Relaxed structures from a DFT study of Mo substituting for Ti at the (011) twin boundary in C54 TiSi2

They can include metastable forms and reference structures, such as a clean host or a free molecule. Learned potentials proposed many of the starting structures, and made any amorphous part.

A periodic cell (MoSi64Ti31), relaxed in r2SCAN:
96
Lattice="9.5577 0 0 4.7789 8.228 8.5215 4.7789 -8.228 8.5215" pbc="T T T"
Ti 7.169 -0.002 0.001
Si 3.583 -0.725 2.13
Si 8.362 -0.713 2.13
Si 1.194 0.72 2.13
Si 5.971 0.719 2.131
Ti 3.582 2.054 2.129
Ti 8.361 2.054 2.128
Ti 7.169 -4.109 4.261
Si 4.775 -2.779 4.263
Si 9.553 -2.783 4.264
Si 7.163 -1.333 4.263
Si 11.945 -1.336 4.26
Ti 4.775 0.005 4.265
Ti 9.554 -0.002 4.261
Si 7.165 1.336 4.263
Si 11.941 1.334 4.259
Si 4.78 2.782 4.26
Si 9.556 2.78 4.264
Ti 11.948 4.115 4.264
Si 3.582 -4.838 6.388
Si 8.356 -4.835 6.389
Si 5.969 -3.389 6.392
Si 10.752 -3.389 6.388
Ti 8.358 -2.057 6.39
Ti 13.136 -2.062 6.389
Si 5.973 -0.726 6.393
Si 10.748 -0.725 6.388
Si 8.359 0.723 6.392
Si 13.133 0.721 6.392
Ti 5.969 2.056 6.395
Ti 10.753 2.051 6.395
Si 3.589 3.393 6.391
Si 8.363 3.39 6.391
Si 5.975 4.84 6.39
Si 10.75 4.839 6.393
Ti 8.365 6.165 6.39
Ti 7.169 -8.223 8.518
Si 4.778 -6.892 8.517
Si 9.56 -6.895 8.521
Si 7.163 -5.446 8.521
Si 11.944 -5.449 8.518
Ti 9.555 -4.112 8.518
Ti 14.333 -4.105 8.522
Si 7.168 -2.777 8.521
Si 11.943 -2.782 8.518
Si 9.554 -1.334 8.517
Si 14.332 -1.329 8.517
Ti 7.162 0.007 8.527
Ti 11.947 0.001 8.521
Si 4.783 1.305 8.529
Si 9.556 1.338 8.521
Si 7.166 2.777 8.522
Si 11.937 2.81 8.53
Ti 9.56 4.112 8.527
Ti 14.333 4.119 8.521
Si 7.168 5.448 8.517
Si 11.948 5.444 8.516
Si 4.779 6.896 8.52
Si 9.555 6.891 8.522
Si 10.751 -4.833 10.65
Ti 10.753 -2.052 10.647
Si 10.744 0.72 10.643
Si 5.98 3.395 10.642
Ti 15.527 6.161 10.648
Si 5.973 -4.834 10.651
Si 8.361 -3.389 10.652
Si 13.14 -3.402 10.652
Ti 15.527 -2.053 10.653
Si 8.362 -0.731 10.65
Si 13.14 -0.714 10.651
Si 5.98 0.719 10.66
Ti 8.361 2.055 10.65
Mo 13.141 2.056 10.651
Si 10.743 3.395 10.659
Si 8.361 4.845 10.652
Si 13.14 4.83 10.652
Ti 10.753 6.161 10.653
Ti 11.947 -4.105 12.782
Si 9.556 -2.778 12.779
Si 14.337 -2.782 12.782
Si 11.947 -1.329 12.786
Si 16.725 -1.334 12.785
Ti 9.561 0.007 12.776
Ti 14.334 0.002 12.783
Si 7.167 1.338 12.78
Si 11.939 1.306 12.772
Si 9.556 2.776 12.781
Si 14.342 2.809 12.774
Ti 16.72 4.112 12.776
Ti 8.364 -2.057 14.91
Si 10.751 -0.726 14.909
Si 15.534 -0.726 14.912
Si 8.363 0.724 14.911
Si 13.147 0.722 14.911
Ti 10.753 2.057 14.906
Ti 15.527 2.051 14.905

A periodic cell (MoSi128Ti63), relaxed in r2SCAN with the first 40 atoms held:
192
Lattice="9.5577 5.9227 0 -9.5577 5.9227 0 0 0 23.9105" pbc="T T T"
Ti -0.637 1.711 0
Ti -4.143 4.672 0
Ti 0.637 4.673 0
Ti 5.416 4.672 0
Ti -5.416 7.634 0
Ti -0.637 7.634 0
Ti 4.142 7.634 0
Ti 0.637 10.595 0
Si -3 2.649 1.154
Si 1.779 2.649 1.154
Si -6.558 5.611 1.154
Si -1.779 5.611 1.154
Si 3 5.611 1.154
Si 7.779 5.611 1.154
Si -3 8.572 1.154
Si 1.779 8.572 1.154
Si 0.604 0.649 1.992
Si -5.383 3.61 1.992
Si -0.604 3.61 1.992
Si 4.175 3.611 1.992
Si -4.175 6.572 1.992
Si 0.604 6.572 1.992
Si 5.383 6.572 1.992
Si -0.604 9.533 1.992
Si 0.604 0.649 21.918
Si -5.383 3.61 21.918
Si -0.604 3.61 21.918
Si 4.175 3.611 21.918
Si -4.175 6.572 21.918
Si 0.604 6.572 21.918
Si 5.383 6.572 21.918
Si -0.604 9.533 21.918
Si -3 2.649 22.756
Si 1.779 2.649 22.756
Si -6.558 5.611 22.756
Si -1.779 5.611 22.756
Si 3 5.611 22.756
Si 7.779 5.611 22.756
Si -3 8.572 22.756
Si 1.779 8.572 22.756
Ti -1.779 1.574 3.03
Ti -3 4.536 3.031
Ti 1.778 4.535 3.029
Ti 6.556 4.534 3.026
Ti -6.559 7.497 3.03
Ti -1.779 7.499 3.031
Ti 3 7.499 3.029
Ti 1.778 10.457 3.029
Si 0.588 2.503 3.982
Si -5.37 5.468 3.982
Si -0.587 5.468 3.981
Si 4.189 5.469 3.973
Si -4.192 8.428 3.976
Si 0.59 8.428 3.985
Si 5.365 8.43 3.979
Si -0.588 11.386 3.978
Si -1.783 3.521 5.024
Si 2.992 3.52 5.02
Si -7.773 6.479 5.025
Si -2.991 6.473 5.016
Si 1.788 6.482 5.023
Si 6.563 6.48 5.023
Si -1.79 9.447 5.023
Si 2.989 9.44 5.027
Ti -0.6 1.477 5.982
Ti -4.182 4.441 5.982
Ti 0.599 4.44 5.978
Ti 5.376 4.44 5.973
Ti -5.372 7.405 5.981
Ti -0.6 7.401 5.986
Ti 4.185 7.396 5.978
Ti 0.588 10.36 5.987
Si -2.987 2.397 6.929
Si 1.786 2.397 6.927
Si 7.773 5.334 6.919
Si -6.571 5.363 6.933
Si -1.788 5.356 6.933
Si 2.994 5.362 6.933
Si -2.994 8.323 6.933
Si 1.79 8.317 6.93
Si 0.59 0.45 7.971
Si -5.375 3.414 7.976
Si -0.586 3.414 7.973
Si 4.187 3.412 7.967
Si -4.189 6.374 7.984
Si 0.59 6.367 7.978
Si 5.356 6.393 8.005
Si -0.582 9.322 7.979
Ti -1.782 1.387 8.927
Ti -2.999 4.341 8.925
Ti 1.784 4.343 8.927
Mo 6.55 4.35 8.935
Ti -6.555 7.31 8.925
Ti -1.783 7.303 8.923
Ti 3.001 7.299 8.929
Ti 1.773 10.266 8.927
Si -4.184 8.215 9.936
Si 5.38 8.225 9.949
Si 0.602 2.309 9.957
Si -5.385 5.264 9.957
Si -0.601 5.266 9.956
Si 4.162 5.261 9.968
Si 0.603 8.23 9.965
Si -0.59 11.205 9.956
Si -1.777 3.275 10.8
Si 2.997 3.26 10.8
Si -7.773 6.234 10.803
Si -2.991 6.228 10.799
Si 1.775 6.232 10.803
Si 6.556 6.232 10.796
Si -1.758 9.21 10.804
Si 2.995 9.188 10.799
Ti -0.643 1.24 11.947
Ti -4.141 4.204 11.949
Ti 0.625 10.131 11.944
Ti 0.637 4.208 11.953
Ti 5.415 4.196 11.961
Ti -5.413 7.169 11.955
Ti -0.643 7.164 11.952
Ti 4.143 7.158 11.951
Si -1.776 3.268 13.105
Si 3.001 3.269 13.108
Si -7.783 6.226 13.108
Si -3.003 6.228 13.107
Si 1.776 6.228 13.109
Si 6.552 6.217 13.112
Si -1.782 9.199 13.106
Si 2.998 9.188 13.105
Si 0.601 2.304 13.946
Si -5.386 5.266 13.943
Si -0.606 5.267 13.947
Si 4.171 5.265 13.95
Si 0.602 8.229 13.944
Si 5.381 8.225 13.943
Si -4.178 8.227 13.951
Si -0.603 11.188 13.951
Ti -1.781 1.382 14.976
Ti -3.003 4.34 14.978
Ti 1.776 4.341 14.981
Ti 6.554 4.339 14.984
Ti -6.56 7.305 14.978
Ti -1.781 7.307 14.977
Ti 2.998 7.306 14.979
Ti 1.777 10.263 14.982
Si 0.588 0.449 15.934
Si -5.37 3.409 15.933
Si -0.592 3.408 15.934
Si 4.186 3.408 15.935
Si -4.192 6.369 15.933
Si 0.587 6.372 15.934
Si 5.367 6.371 15.932
Si -0.592 9.332 15.934
Si -2.992 2.396 16.976
Si 1.786 2.397 16.977
Si -6.567 5.357 16.977
Si -1.79 5.357 16.976
Si 2.989 5.358 16.977
Si 7.768 5.358 16.978
Si -2.993 8.319 16.977
Si 1.786 8.32 16.977
Ti -0.597 1.474 17.933
Ti -4.184 4.44 17.929
Ti 0.594 4.441 17.928
Ti 5.373 4.441 17.93
Ti -5.375 7.397 17.933
Ti -0.597 7.397 17.933
Ti 4.183 7.397 17.933
Ti 0.595 10.364 17.929
Si -1.788 3.519 18.886
Si 2.991 3.518 18.887
Si -7.77 6.481 18.885
Si -2.992 6.481 18.885
Si 1.787 6.481 18.886
Si 6.566 6.481 18.885
Si -1.788 9.441 18.887
Si 2.991 9.441 18.887
Si 0.589 2.506 19.93
Si -5.368 5.467 19.93
Si -0.589 5.466 19.93
Si 4.189 5.467 19.93
Si -4.19 8.429 19.93
Si 0.589 8.429 19.929
Si 5.368 8.43 19.93
Si -0.589 11.389 19.93
Ti -1.778 1.574 20.881
Ti -3 4.533 20.884
Ti 1.779 4.533 20.884
Ti 6.558 4.534 20.883
Ti -6.557 7.498 20.881
Ti -1.779 7.497 20.881
Ti 3 7.497 20.881
Ti 1.779 10.456 20.884

A periodic cell (MoSi128Ti63), relaxed in r2SCAN with the first 40 atoms held:
192
Lattice="9.5577 5.9227 0 -9.5577 5.9227 0 0 0 23.9105" pbc="T T T"
Ti -0.637 1.711 0
Ti -4.143 4.672 0
Ti 0.637 4.673 0
Ti 5.416 4.672 0
Ti -5.416 7.634 0
Ti -0.637 7.634 0
Ti 4.142 7.634 0
Ti 0.637 10.595 0
Si -3 2.649 1.154
Si 1.779 2.649 1.154
Si -6.558 5.611 1.154
Si -1.779 5.611 1.154
Si 3 5.611 1.154
Si 7.779 5.611 1.154
Si -3 8.572 1.154
Si 1.779 8.572 1.154
Si 0.604 0.649 1.992
Si -5.383 3.61 1.992
Si -0.604 3.61 1.992
Si 4.175 3.611 1.992
Si -4.175 6.572 1.992
Si 0.604 6.572 1.992
Si 5.383 6.572 1.992
Si -0.604 9.533 1.992
Si 0.604 0.649 21.918
Si -5.383 3.61 21.918
Si -0.604 3.61 21.918
Si 4.175 3.611 21.918
Si -4.175 6.572 21.918
Si 0.604 6.572 21.918
Si 5.383 6.572 21.918
Si -0.604 9.533 21.918
Si -3 2.649 22.756
Si 1.779 2.649 22.756
Si -6.558 5.611 22.756
Si -1.779 5.611 22.756
Si 3 5.611 22.756
Si 7.779 5.611 22.756
Si -3 8.572 22.756
Si 1.779 8.572 22.756
Ti -1.779 1.574 3.029
Ti -3 4.534 3.028
Ti 1.779 4.534 3.029
Ti 6.558 4.534 3.028
Ti -6.558 7.498 3.03
Ti -1.779 7.497 3.029
Ti 3 7.497 3.029
Ti 1.778 10.457 3.029
Si 0.588 2.506 3.984
Si -5.368 5.466 3.979
Si -0.589 5.466 3.979
Si 4.189 5.466 3.979
Si -4.19 8.429 3.982
Si 0.588 8.429 3.981
Si 5.368 8.428 3.981
Si -0.59 11.39 3.98
Si -1.79 3.519 5.026
Si 2.99 3.52 5.026
Si -7.771 6.479 5.024
Si -2.993 6.479 5.023
Si 1.788 6.48 5.024
Si 6.566 6.481 5.024
Si -1.788 9.441 5.023
Si 2.99 9.442 5.025
Ti -0.597 1.478 5.983
Ti -4.186 4.44 5.981
Ti 0.594 4.443 5.985
Ti 5.373 4.442 5.981
Ti -5.377 7.4 5.98
Ti -0.598 7.399 5.978
Ti 4.182 7.4 5.98
Ti 0.595 10.361 5.981
Si -2.994 2.4 6.937
Si 1.787 2.398 6.935
Si -6.57 5.358 6.936
Si -1.792 5.36 6.931
Si 2.988 5.362 6.939
Si 7.766 5.361 6.933
Si -2.994 8.322 6.928
Si 1.788 8.317 6.933
Si 0.59 0.45 7.981
Si -5.372 3.41 7.979
Si -0.591 3.405 7.971
Si 4.186 3.413 7.976
Si -4.189 6.374 7.976
Si 0.585 6.379 7.983
Si 5.363 6.374 7.982
Si -0.596 9.333 7.974
Ti -1.779 1.384 8.933
Ti -2.998 4.349 8.935
Ti 1.773 4.342 8.937
Ti 6.555 4.339 8.924
Ti -6.557 7.304 8.931
Ti -1.776 7.304 8.923
Ti 2.99 7.306 8.94
Ti 1.775 10.266 8.935
Si 0.61 8.211 9.947
Si 0.603 2.3 9.964
Si -5.382 5.268 9.96
Si -0.608 5.283 9.99
Si 4.174 5.265 9.96
Si -4.177 8.229 9.963
Si 5.378 8.234 9.967
Si -0.606 11.185 9.966
Si -1.78 3.264 10.806
Si 3.001 3.264 10.804
Si -7.78 6.228 10.804
Si -2.991 6.237 10.804
Si 1.779 6.224 10.813
Si 6.552 6.231 10.802
Si -1.805 9.196 10.811
Si 3.005 9.196 10.805
Ti -0.636 1.242 11.957
Ti -4.141 4.217 11.955
Ti 0.635 4.188 11.956
Ti 5.417 4.207 11.955
Ti -5.409 7.165 11.957
Mo -0.623 7.204 11.956
Ti 4.138 7.164 11.957
Ti 0.624 10.116 11.955
Si -1.779 3.266 13.106
Si 3.002 3.265 13.108
Si -7.782 6.227 13.108
Si -2.991 6.236 13.107
Si 1.781 6.222 13.1
Si 6.551 6.23 13.11
Si -1.805 9.197 13.1
Si 3.006 9.197 13.107
Si 0.603 2.301 13.947
Si -0.609 5.284 13.92
Si -4.176 8.229 13.948
Si 5.379 8.235 13.944
Si -0.608 11.186 13.944
Si -5.382 5.269 13.95
Si 4.174 5.266 13.951
Si 0.611 8.211 13.964
Ti -1.779 1.385 14.976
Ti -2.998 4.349 14.977
Ti 1.772 4.341 14.976
Ti 6.554 4.339 14.988
Ti -6.557 7.306 14.978
Ti -1.777 7.305 14.987
Ti 2.991 7.308 14.969
Ti 1.774 10.265 14.977
Si 0.589 0.449 15.931
Si -5.372 3.41 15.931
Si -0.592 3.404 15.94
Si 4.186 3.412 15.934
Si -4.189 6.374 15.937
Si 0.584 6.378 15.93
Si 5.363 6.374 15.93
Si -0.596 9.332 15.938
Si -2.994 2.401 16.973
Si 1.786 2.398 16.975
Si -6.57 5.356 16.976
Si -1.792 5.358 16.981
Si 2.989 5.361 16.973
Si 7.766 5.36 16.979
Si -2.995 8.322 16.983
Si 1.788 8.318 16.977
Ti -0.597 1.477 17.929
Ti -4.186 4.442 17.928
Ti 0.595 4.445 17.924
Ti 5.373 4.444 17.927
Ti -5.377 7.398 17.933
Ti -0.598 7.398 17.935
Ti 4.182 7.398 17.933
Ti 0.594 10.363 17.929
Si -1.789 3.519 18.886
Si 2.99 3.52 18.886
Si -7.771 6.481 18.885
Si -2.992 6.48 18.887
Si 1.787 6.482 18.885
Si 6.565 6.482 18.886
Si -1.788 9.441 18.888
Si 2.99 9.442 18.887
Si 0.588 2.507 19.927
Si -5.368 5.467 19.93
Si -0.589 5.466 19.93
Si 4.189 5.467 19.93
Si -4.19 8.431 19.929
Si 0.588 8.43 19.93
Si 5.368 8.43 19.929
Si -0.589 11.391 19.929
Ti -1.779 1.575 20.881
Ti -3 4.533 20.884
Ti 1.779 4.534 20.883
Ti 6.558 4.534 20.884
Ti -6.558 7.498 20.88
Ti -1.779 7.497 20.881
Ti 3.001 7.498 20.88
Ti 1.778 10.456 20.884

A slab (MoSi128Ti63), relaxed in r2SCAN with the first 40 atoms held:
192
Lattice="9.5577 5.9227 0 -9.5577 5.9227 0 0 0 36.36" pbc="T T F"
Si 0.636 0.672 14.702
Si -5.349 3.63 14.705
Si -0.57 3.63 14.705
Si 4.209 3.63 14.705
Si -4.143 6.595 14.702
Si 0.636 6.595 14.702
Si 5.415 6.595 14.702
Si -0.57 9.553 14.705
Si -2.964 2.669 15.547
Si 1.815 2.669 15.547
Si -6.527 5.633 15.548
Si -1.748 5.633 15.548
Si 3.031 5.633 15.548
Si 7.81 5.633 15.548
Si -2.964 8.592 15.547
Si 1.815 8.592 15.547
Ti -0.604 1.732 16.701
Ti -4.108 4.691 16.7
Ti 0.671 4.692 16.7
Ti 5.45 4.691 16.7
Ti -5.383 7.656 16.701
Ti -0.604 7.655 16.701
Ti 4.175 7.655 16.701
Ti 0.671 10.614 16.7
Si -2.963 2.673 17.856
Si 1.816 2.673 17.856
Si -6.526 5.635 17.856
Si -1.747 5.635 17.856
Si 3.032 5.635 17.856
Si 7.811 5.635 17.856
Si -2.963 8.596 17.856
Si 1.816 8.596 17.856
Si 0.637 0.671 18.694
Si -5.348 3.632 18.695
Si -0.569 3.632 18.695
Si 4.21 3.632 18.695
Si -4.142 6.594 18.694
Si 0.637 6.594 18.694
Si 5.416 6.594 18.694
Si -0.569 9.555 18.695
Si -0.215 3.078 6.498
Si 4.565 3.078 6.498
Si -0.214 9.001 6.498
Si 4.565 9 6.499
Si -5.429 5.34 6.906
Si -0.651 5.34 6.906
Si 4.128 5.34 6.906
Si -0.651 11.263 6.906
Ti -2.95 4.286 7.746
Ti 1.828 4.286 7.747
Ti 6.607 4.286 7.746
Ti 1.828 10.209 7.747
Ti -1.767 1.413 7.802
Ti -6.546 7.336 7.801
Ti -1.767 7.336 7.802
Ti 3.012 7.336 7.801
Si -8.889 6.335 8.734
Si -4.11 6.335 8.734
Si 0.669 6.335 8.734
Si 5.447 6.335 8.734
Si -5.333 3.397 8.818
Si -0.554 3.397 8.818
Si 4.225 3.397 8.818
Si -0.554 9.319 8.818
Si -2.967 2.441 9.727
Si 1.812 2.441 9.727
Si -6.502 5.354 9.726
Si -1.723 5.354 9.726
Si 3.056 5.354 9.726
Si 7.835 5.354 9.726
Si -2.967 8.364 9.727
Si 1.812 8.364 9.727
Ti -0.564 1.477 10.704
Ti -4.131 4.471 10.729
Ti 0.648 4.471 10.729
Ti 5.426 4.471 10.728
Ti -5.343 7.4 10.703
Ti -0.564 7.4 10.703
Ti 4.215 7.4 10.703
Ti 0.648 10.394 10.728
Si -1.753 3.527 11.686
Si 3.026 3.527 11.686
Si -7.726 6.507 11.668
Si -2.948 6.507 11.669
Si 1.831 6.507 11.669
Si 6.61 6.507 11.668
Si -1.753 9.45 11.686
Si 3.026 9.45 11.686
Si 0.622 2.517 12.719
Si -5.333 5.481 12.723
Si -0.554 5.48 12.723
Si 4.225 5.481 12.723
Si -4.157 8.44 12.719
Si 0.622 8.44 12.719
Si 5.4 8.44 12.719
Si -0.554 11.403 12.723
Ti -1.749 1.593 13.671
Ti -2.965 4.554 13.672
Ti 1.814 4.553 13.672
Ti 6.593 4.554 13.672
Ti -6.528 7.516 13.67
Ti -1.749 7.516 13.671
Ti 3.03 7.516 13.671
Ti 1.814 10.476 13.672
Ti -1.745 1.595 19.73
Ti -2.966 4.556 19.727
Ti 1.813 4.556 19.728
Ti 6.592 4.558 19.727
Ti -6.522 7.518 19.727
Ti -1.744 7.518 19.73
Ti 3.034 7.519 19.732
Ti 1.812 10.481 19.731
Si 0.621 2.526 20.68
Si -5.333 5.487 20.677
Si -0.555 5.485 20.681
Si 4.225 5.488 20.681
Si -4.155 8.454 20.679
Si 0.621 8.452 20.684
Si 5.403 8.453 20.687
Si -0.557 11.41 20.684
Si -1.754 3.539 21.725
Si 3.027 3.54 21.724
Si -7.737 6.502 21.721
Si -2.96 6.497 21.717
Si 1.815 6.499 21.721
Si 6.6 6.495 21.723
Si -1.757 9.465 21.725
Si 3.021 9.456 21.718
Ti -0.558 1.493 22.681
Ti -4.157 4.465 22.683
Ti 0.628 4.46 22.682
Ti 5.401 4.457 22.683
Ti -5.344 7.418 22.672
Ti -0.567 7.419 22.678
Ti 4.213 7.42 22.681
Ti 0.628 10.382 22.686
Si -2.953 2.426 23.633
Si 1.814 2.395 23.612
Si -6.541 5.383 23.639
Si -1.759 5.379 23.631
Si 3.011 5.381 23.64
Si 7.793 5.379 23.636
Si -2.957 8.346 23.632
Si 1.82 8.339 23.632
Si 0.623 0.444 24.668
Si -5.341 3.44 24.691
Si -0.56 3.436 24.67
Si 4.229 3.452 24.709
Si -4.142 6.382 24.655
Si 0.626 6.379 24.667
Si 5.413 6.384 24.67
Si -0.56 9.355 24.686
Ti -1.743 1.414 25.631
Ti -2.962 4.348 25.647
Ti 6.598 4.337 25.649
Mo -6.528 7.336 25.627
Ti -1.748 7.327 25.628
Ti 3.027 7.333 25.63
Ti 1.82 10.258 25.648
Ti 1.823 4.34 25.655
Si 0.642 2.305 26.604
Si -5.353 5.298 26.594
Si -0.576 5.305 26.643
Si 4.196 5.305 26.619
Si -4.101 8.222 26.63
Si 0.656 8.216 26.634
Si 5.439 8.225 26.634
Si -0.584 11.226 26.631
Si -2.949 6.251 27.527
Si 1.822 6.259 27.536
Si 6.602 6.261 27.528
Si 3.058 3.248 27.608
Si -1.737 3.298 27.626
Si -7.749 6.282 27.552
Si -1.723 9.202 27.624
Si 3.043 9.194 27.616
Ti 0.661 4.223 28.531
Ti 5.399 4.266 28.541
Ti -0.583 1.254 28.576
Ti -4.203 4.299 28.566
Ti -0.577 7.145 28.61
Ti 4.197 7.146 28.597
Ti -5.3 7.154 28.613
Ti 0.625 10.202 28.551
Si -3.067 2.291 29.433
Si 1.724 8.197 29.448
Si 1.792 2.187 29.455
Si -3.008 8.245 29.486
Si -7.195 5.816 29.803
Si 6.953 5.951 29.844
Si 2.144 5.938 29.857
Si -2.663 5.973 29.852

A slab (MoSi128Ti63), relaxed in r2SCAN with the first 40 atoms held:
192
Lattice="9.5577 5.9227 0 -9.5577 5.9227 0 0 0 36.36" pbc="T T F"
Si 0.636 0.672 14.702
Si -5.349 3.63 14.705
Si -0.57 3.63 14.705
Si 4.209 3.63 14.705
Si -4.143 6.595 14.702
Si 0.636 6.595 14.702
Si 5.415 6.595 14.702
Si -0.57 9.553 14.705
Si -2.964 2.669 15.547
Si 1.815 2.669 15.547
Si -6.527 5.633 15.548
Si -1.748 5.633 15.548
Si 3.031 5.633 15.548
Si 7.81 5.633 15.548
Si -2.964 8.592 15.547
Si 1.815 8.592 15.547
Ti -0.604 1.732 16.701
Ti -4.108 4.691 16.7
Ti 0.671 4.692 16.7
Ti 5.45 4.691 16.7
Ti -5.383 7.656 16.701
Ti -0.604 7.655 16.701
Ti 4.175 7.655 16.701
Ti 0.671 10.614 16.7
Si -2.963 2.673 17.856
Si 1.816 2.673 17.856
Si -6.526 5.635 17.856
Si -1.747 5.635 17.856
Si 3.032 5.635 17.856
Si 7.811 5.635 17.856
Si -2.963 8.596 17.856
Si 1.816 8.596 17.856
Si 0.637 0.671 18.694
Si -5.348 3.632 18.695
Si -0.569 3.632 18.695
Si 4.21 3.632 18.695
Si -4.142 6.594 18.694
Si 0.637 6.594 18.694
Si 5.416 6.594 18.694
Si -0.569 9.555 18.695
Si -0.213 3.076 6.499
Si 4.566 3.076 6.499
Si -0.213 8.999 6.499
Si 4.565 9 6.499
Si -5.43 5.34 6.906
Si -0.651 5.339 6.906
Si 4.128 5.339 6.906
Si -0.651 11.262 6.906
Ti -2.951 4.286 7.747
Ti 1.828 4.286 7.747
Ti 6.607 4.286 7.747
Ti 1.828 10.209 7.747
Ti -1.767 1.413 7.801
Ti -6.547 7.336 7.801
Ti -1.767 7.335 7.801
Ti 3.011 7.335 7.801
Si -8.89 6.335 8.734
Si -4.111 6.335 8.734
Si 0.668 6.335 8.734
Si 5.447 6.335 8.734
Si -5.333 3.397 8.818
Si -0.554 3.397 8.818
Si 4.225 3.397 8.818
Si -0.554 9.319 8.818
Si -2.967 2.441 9.727
Si 1.812 2.441 9.727
Si -6.502 5.354 9.726
Si -1.723 5.354 9.726
Si 3.056 5.354 9.726
Si 7.834 5.354 9.726
Si -2.967 8.363 9.727
Si 1.812 8.363 9.727
Ti -0.564 1.477 10.703
Ti -4.131 4.471 10.728
Ti 0.648 4.471 10.728
Ti 5.426 4.471 10.728
Ti -5.343 7.4 10.703
Ti -0.564 7.4 10.703
Ti 4.215 7.4 10.704
Ti 0.648 10.394 10.728
Si -1.753 3.527 11.686
Si 3.026 3.527 11.686
Si -7.726 6.507 11.668
Si -2.948 6.507 11.669
Si 1.831 6.507 11.668
Si 6.61 6.507 11.669
Si -1.753 9.45 11.686
Si 3.026 9.45 11.686
Si 0.622 2.517 12.719
Si -5.333 5.48 12.723
Si -0.554 5.48 12.723
Si 4.225 5.48 12.724
Si -4.157 8.44 12.719
Si 0.622 8.44 12.719
Si 5.4 8.44 12.719
Si -0.554 11.403 12.723
Ti -1.749 1.593 13.671
Ti -2.965 4.554 13.672
Ti 1.814 4.553 13.672
Ti 6.593 4.553 13.672
Ti -6.528 7.516 13.67
Ti -1.749 7.516 13.671
Ti 3.03 7.516 13.67
Ti 1.814 10.476 13.672
Ti -1.744 1.595 19.73
Ti -2.966 4.559 19.73
Ti 1.812 4.556 19.729
Ti 6.59 4.557 19.726
Ti -6.524 7.518 19.73
Ti -1.744 7.519 19.732
Ti 3.035 7.52 19.729
Ti 1.813 10.479 19.729
Si 0.622 2.527 20.683
Si -5.336 5.489 20.684
Si -0.553 5.489 20.684
Si 4.223 5.489 20.676
Si -4.156 8.45 20.677
Si 0.625 8.451 20.686
Si 5.401 8.453 20.681
Si -0.554 11.408 20.68
Si -1.751 3.543 21.725
Si 3.026 3.541 21.722
Si -7.738 6.497 21.723
Si -2.957 6.491 21.714
Si 1.823 6.498 21.721
Si 6.596 6.499 21.721
Si -1.756 9.468 21.723
Si 3.024 9.461 21.726
Ti -0.564 1.497 22.681
Ti -4.15 4.462 22.684
Ti 0.631 4.46 22.679
Ti 5.408 4.462 22.676
Ti -5.337 7.424 22.679
Ti -0.563 7.42 22.683
Ti 4.22 7.416 22.677
Ti 0.623 10.38 22.685
Si -2.949 2.422 23.631
Si 1.823 2.418 23.628
Si -6.54 5.385 23.639
Si -1.755 5.378 23.639
Si 3.024 5.384 23.639
Si 7.805 5.355 23.623
Si -2.953 8.349 23.635
Si 1.83 8.342 23.63
Si 0.631 0.453 24.664
Si -5.337 3.44 24.683
Si -0.552 3.441 24.681
Si 4.221 3.436 24.675
Si -4.141 6.379 24.672
Si 0.637 6.373 24.666
Si 5.406 6.395 24.694
Si -0.548 9.35 24.68
Ti -1.745 1.415 25.629
Ti -2.951 4.341 25.65
Mo 6.599 4.336 25.647
Ti -6.519 7.338 25.628
Ti -1.741 7.333 25.631
Ti 3.038 7.332 25.629
Ti 1.828 4.336 25.651
Ti 1.82 10.262 25.654
Si 0.662 2.298 26.628
Si -5.358 5.303 26.623
Si -0.569 5.297 26.629
Si 4.183 5.301 26.621
Si -4.119 8.204 26.596
Si 0.668 8.219 26.63
Si 5.443 8.223 26.618
Si -0.576 11.232 26.628
Si -7.724 6.259 27.538
Si -2.936 6.261 27.53
Si 1.83 6.26 27.538
Si 6.6 6.264 27.516
Si -1.725 3.285 27.628
Si 3.056 3.27 27.621
Si -1.715 9.23 27.631
Si 3.059 9.201 27.627
Ti 0.621 10.194 28.546
Ti -0.589 1.222 28.591
Ti -4.159 4.287 28.559
Ti 0.637 4.263 28.553
Ti 5.381 4.286 28.558
Ti 4.228 7.144 28.596
Ti -5.334 7.153 28.598
Ti -0.578 7.151 28.591
Si 1.737 2.242 29.442
Si -3.045 8.243 29.449
Si 1.735 8.187 29.439
Si -3.039 2.295 29.46
Si -7.33 5.9 29.843
Si 6.933 5.938 29.833
Si 2.205 5.925 29.852
Si -2.62 5.982 29.854
